Relaxed point defects in In4As3P (Pmm2)

Each is one defect in a periodic cell, named by the atoms that it adds and removes. Nearby atoms may have rearranged, and its site needn't be the most stable one. Unless it was free, the lattice is the bulk crystal's, which may come from another functional.

One interstitial Fe atom (As18FeIn24P6, charge -2, atomic moments summing to 1.9 μB), loosely relaxed in r2SCAN+rVV10:
49
Lattice="0 8.5309 -6.0316 0 8.5309 6.0316 12.7926 0 0" pbc="T T T"
As 6.465 8.536 -4.601
As 10.891 8.487 -4.476
As 2.262 8.578 -4.493
In 9.62 10.749 -3.722
In 2.128 6.365 -3.085
In 10.813 6.341 -3.012
In 6.417 6.423 -3.022
In 1.998 10.704 -2.908
In 6.431 10.682 -2.747
As 12.469 10.687 -1.682
As 8.607 6.478 -1.57
As 0.033 2.165 -1.481
As 4.3 2.18 -1.524
As 4.257 6.374 -1.53
As 8.619 14.828 -1.523
As 4.302 14.868 -1.532
As 8.418 2.162 -1.384
As 0.096 6.393 -1.432
As 4.188 10.684 -1.424
As 0.118 14.84 -1.403
As 8.601 10.673 -1.234
In 12.785 8.662 -0.057
In 4.25 8.489 0.02
In 0.156 4.266 0.096
In 4.324 4.288 0.08
In 8.761 4.456 0.06
In 8.575 8.486 0.15
In 12.789 12.622 0.059
In 4.259 12.817 0.112
In 8.741 16.919 0.06
In 8.573 12.829 0.201
Fe 7.388 2.244 0.954
P 6.499 4.234 1.373
P 2.232 4.201 1.55
P 10.866 4.362 1.506
As 2.107 8.519 1.53
P 2.122 12.77 1.52
P 6.388 12.851 1.543
As 6.372 8.441 1.565
As 10.735 8.523 1.625
P 10.707 12.771 1.611
In 6.429 10.703 2.937
In 6.465 6.218 2.992
In 2.151 6.306 2.979
In 2.159 10.698 3.011
In 10.823 6.333 3.063
In 10.599 10.701 3.122
In 0.162 8.521 6.019
In 4.339 8.522 5.958

One interstitial Fe atom (As18FeIn24P6, charge -4), loosely relaxed in r2SCAN+rVV10:
49
Lattice="0 8.5309 -6.0316 0 8.5309 6.0316 12.7926 0 0" pbc="T T T"
As 2.043 8.595 -4.578
As 6.325 8.563 -4.518
As 10.522 8.031 -4.235
In 10.76 10.553 -3.397
In 6.264 6.283 -3.223
In 2.094 6.396 -3.137
In 2.045 10.743 -3.053
In 6.376 10.68 -2.944
In 10.585 5.891 -2.797
As 8.285 6.175 -1.561
As 4.207 6.367 -1.556
As 8.642 10.647 -1.64
As 0.052 6.347 -1.503
As 4.18 10.668 -1.503
As 12.694 10.742 -1.53
As 12.76 15.078 -1.361
As 9.542 2.117 -0.755
In 8.388 8.417 -0.201
In 12.694 8.559 -0.066
In 8.366 12.768 -0.056
In 4.208 0.174 -0.021
In 4.255 4.263 0.044
In 4.191 8.503 -0.006
In 4.177 12.834 -0.004
In 12.698 12.846 0.071
In 8.533 16.911 0.059
In 12.485 0.269 0.179
Fe 11.482 2.629 0.241
In 8.284 4.254 0.207
In 0.412 4.371 0.163
P 10.662 4.366 1.191
As 10.509 8.263 1.362
P 10.495 12.645 1.404
P 6.275 12.698 1.416
As 2.036 8.609 1.506
As 6.338 8.638 1.464
P 2.067 12.801 1.473
P 6.223 4.259 1.652
P 2.349 4.435 1.729
In 10.447 10.478 2.763
In 6.356 6.463 2.922
In 10.769 6.146 2.987
In 2.111 6.548 3.14
In 2.153 10.769 3.105
In 7.021 10.762 3.233
As 12.633 10.864 4.303
As 8.518 6.338 4.42
As 4.429 10.768 4.421
As 4.292 6.507 4.577

One interstitial Fe atom (As18FeIn24P6, charge -3, atomic moments summing to 1.3 μB), relaxed in r2SCAN+rVV10:
49
Lattice="0 8.5309 -6.0316 0 8.5309 6.0316 12.7926 0 0" pbc="T T T"
As 6.44 8.568 -4.55
As 10.889 8.471 -4.48
As 2.256 8.603 -4.504
In 9.637 10.737 -3.692
In 2.132 6.398 -3.074
In 10.802 6.334 -3.013
In 6.442 6.413 -3.04
In 2.005 10.707 -2.897
In 6.446 10.721 -2.727
As 12.479 10.695 -1.694
As 0.025 2.168 -1.481
As 4.283 2.182 -1.513
As 8.428 2.184 -1.46
As 4.269 6.395 -1.541
As 8.607 6.456 -1.549
As 4.307 14.873 -1.532
As 8.611 14.854 -1.513
As 0.092 6.413 -1.435
As 4.197 10.706 -1.425
As 0.114 14.834 -1.407
As 8.614 10.682 -1.199
In 12.79 8.676 -0.066
In 4.263 8.507 0.02
In 8.715 16.975 0.05
In 0.153 4.279 0.095
In 4.323 4.312 0.073
In 8.764 4.397 0.055
In 0.012 12.611 0.054
In 4.239 12.831 0.122
In 8.542 8.479 0.156
In 8.586 12.847 0.216
Fe 7.419 2.207 0.955
P 6.502 4.171 1.33
P 10.872 4.363 1.506
As 2.107 8.514 1.528
P 2.11 12.799 1.542
P 6.38 12.837 1.538
P 2.23 4.201 1.552
As 6.355 8.394 1.602
As 10.737 8.52 1.596
P 10.732 12.768 1.601
In 6.396 10.689 2.925
In 6.465 6.109 2.992
In 2.159 6.304 2.988
In 2.149 10.705 3.006
In 10.808 6.339 3.058
In 10.608 10.687 3.097
In 0.155 8.518 6.021
In 4.353 8.515 5.974

One interstitial Fe atom (As18FeIn24P6, charge -1, atomic moments summing to 2.7 μB), loosely relaxed in r2SCAN+rVV10:
49
Lattice="0 8.5309 -6.0316 0 8.5309 6.0316 12.7926 0 0" pbc="T T T"
As 10.837 8.44 -4.492
As 2.232 8.57 -4.465
As 6.429 8.576 -4.517
In 9.674 10.719 -3.749
In 2.132 6.347 -3.067
In 10.788 6.32 -2.977
In 6.416 6.373 -3.012
In 2.001 10.714 -2.91
In 6.471 10.715 -2.744
As 12.479 10.69 -1.681
As 4.291 2.162 -1.514
As 8.5 2.16 -1.477
As 4.265 6.371 -1.51
As 8.581 6.465 -1.536
As 4.205 10.695 -1.451
As 8.583 14.818 -1.513
As 4.301 14.886 -1.498
As 0.05 2.167 -1.446
As 0.089 6.394 -1.432
As 0.117 14.853 -1.409
As 8.641 10.68 -1.281
In 0.014 8.662 -0.066
In 4.264 8.517 0.009
In 0.02 12.635 0.045
In 8.708 16.931 0.015
In 0.141 17.041 0.006
In 0.132 4.286 0.111
In 4.27 4.267 0.065
In 8.751 4.439 0.077
In 8.587 8.506 0.138
In 4.264 12.804 0.11
In 8.592 12.814 0.2
Fe 7.428 2.231 0.789
P 6.407 4.191 1.452
P 10.84 4.37 1.533
As 2.122 8.529 1.522
P 2.133 12.766 1.523
P 6.402 12.823 1.536
P 2.212 4.226 1.563
As 6.39 8.465 1.555
As 10.751 8.511 1.606
P 10.729 12.782 1.594
In 2.161 6.335 2.99
In 6.436 6.252 2.998
In 2.152 10.695 3.012
In 6.412 10.701 2.961
In 10.802 6.353 3.094
In 10.698 10.698 3.069
In 4.308 8.533 6.005

One interstitial Fe atom (As18FeIn24P6, charge +1, atomic moments summing to 2.9 μB), loosely relaxed in r2SCAN+rVV10:
49
Lattice="0 8.5309 -6.0316 0 8.5309 6.0316 12.7926 0 0" pbc="T T T"
As 6.404 8.496 -4.56
As 10.699 8.499 -4.556
As 2.158 8.487 -4.498
In 6.377 6.336 -3.059
In 10.719 6.336 -3.058
In 2.147 10.688 -3.058
In 2.154 6.293 -3.017
In 6.385 10.622 -3.04
In 10.694 10.632 -3.044
As 8.548 6.378 -1.589
As 8.554 14.84 -1.569
As 0.022 2.144 -1.51
As 4.286 2.147 -1.513
As 0.015 6.32 -1.484
As 4.291 6.32 -1.481
As 0.022 10.684 -1.526
As 4.268 10.68 -1.52
As 8.535 10.669 -1.485
As 0.043 14.879 -1.51
As 4.268 14.879 -1.517
In 8.55 4.238 -0.112
In 0.047 8.513 -0.055
In 4.258 8.509 -0.05
In 8.552 8.454 -0.016
In 0.012 4.215 0.1
In 4.303 4.213 0.105
In 0.028 12.773 0.054
In 4.282 12.778 0.051
In 8.552 12.772 0.119
P 2.154 4.241 1.511
P 6.527 4.269 1.526
P 10.58 4.28 1.515
As 2.151 8.53 1.511
As 6.402 8.553 1.467
As 10.701 8.556 1.467
P 2.156 12.78 1.484
P 6.401 12.79 1.49
P 10.701 12.79 1.492
Fe 8.569 4.138 2.854
In 2.152 6.336 2.965
In 6.362 6.414 2.967
In 10.752 6.417 2.964
In 2.153 10.718 2.986
In 6.397 10.711 2.969
In 10.704 10.711 2.973
As 8.55 10.622 4.461
In 0.056 8.513 5.999
In 4.258 8.512 5.991
In 8.554 8.496 6.002

One interstitial Fe atom (As18FeIn24P6, charge +3, atomic moments summing to 4.3 μB), loosely relaxed in r2SCAN+rVV10:
49
Lattice="0 8.5309 -6.0316 0 8.5309 6.0316 12.7926 0 0" pbc="T T T"
As 6.391 8.443 -4.577
As 10.708 8.441 -4.589
As 2.154 8.469 -4.491
In 10.715 6.31 -3.054
In 6.315 10.565 -3.069
In 10.777 10.558 -3.075
In 2.15 10.671 -3.077
In 2.149 6.277 -3.018
In 6.377 6.308 -3.047
As 8.547 6.395 -1.585
As 8.55 10.741 -1.582
As 8.549 14.81 -1.583
As 0.025 2.14 -1.491
As 4.294 2.135 -1.491
As 0.009 6.346 -1.485
As 4.29 6.339 -1.484
As 0.049 10.674 -1.52
As 4.25 10.68 -1.516
As 0.059 14.867 -1.514
As 4.258 14.87 -1.518
In 8.55 4.243 -0.128
In 8.545 0.017 -0.006
In 0.072 8.517 -0.039
In 4.233 8.516 -0.049
In 8.556 8.465 -0.005
In 0.033 12.767 0.049
In 0.056 4.24 0.057
In 4.248 4.232 0.058
In 4.276 12.776 0.052
In 8.551 12.774 0.176
As 6.395 8.584 1.44
P 2.153 4.243 1.526
As 2.156 8.547 1.536
As 10.707 8.58 1.453
P 2.154 12.776 1.481
P 6.387 12.776 1.493
P 10.715 12.773 1.493
P 6.55 4.249 1.565
P 10.549 4.246 1.568
Fe 8.546 4.238 2.94
In 2.157 6.346 2.955
In 6.321 6.463 2.955
In 10.783 6.456 2.967
In 2.159 10.739 3.003
In 6.389 10.711 2.982
In 10.725 10.712 2.986
As 8.556 10.625 4.447
In 0.079 8.496 5.987
In 4.234 8.495 5.991
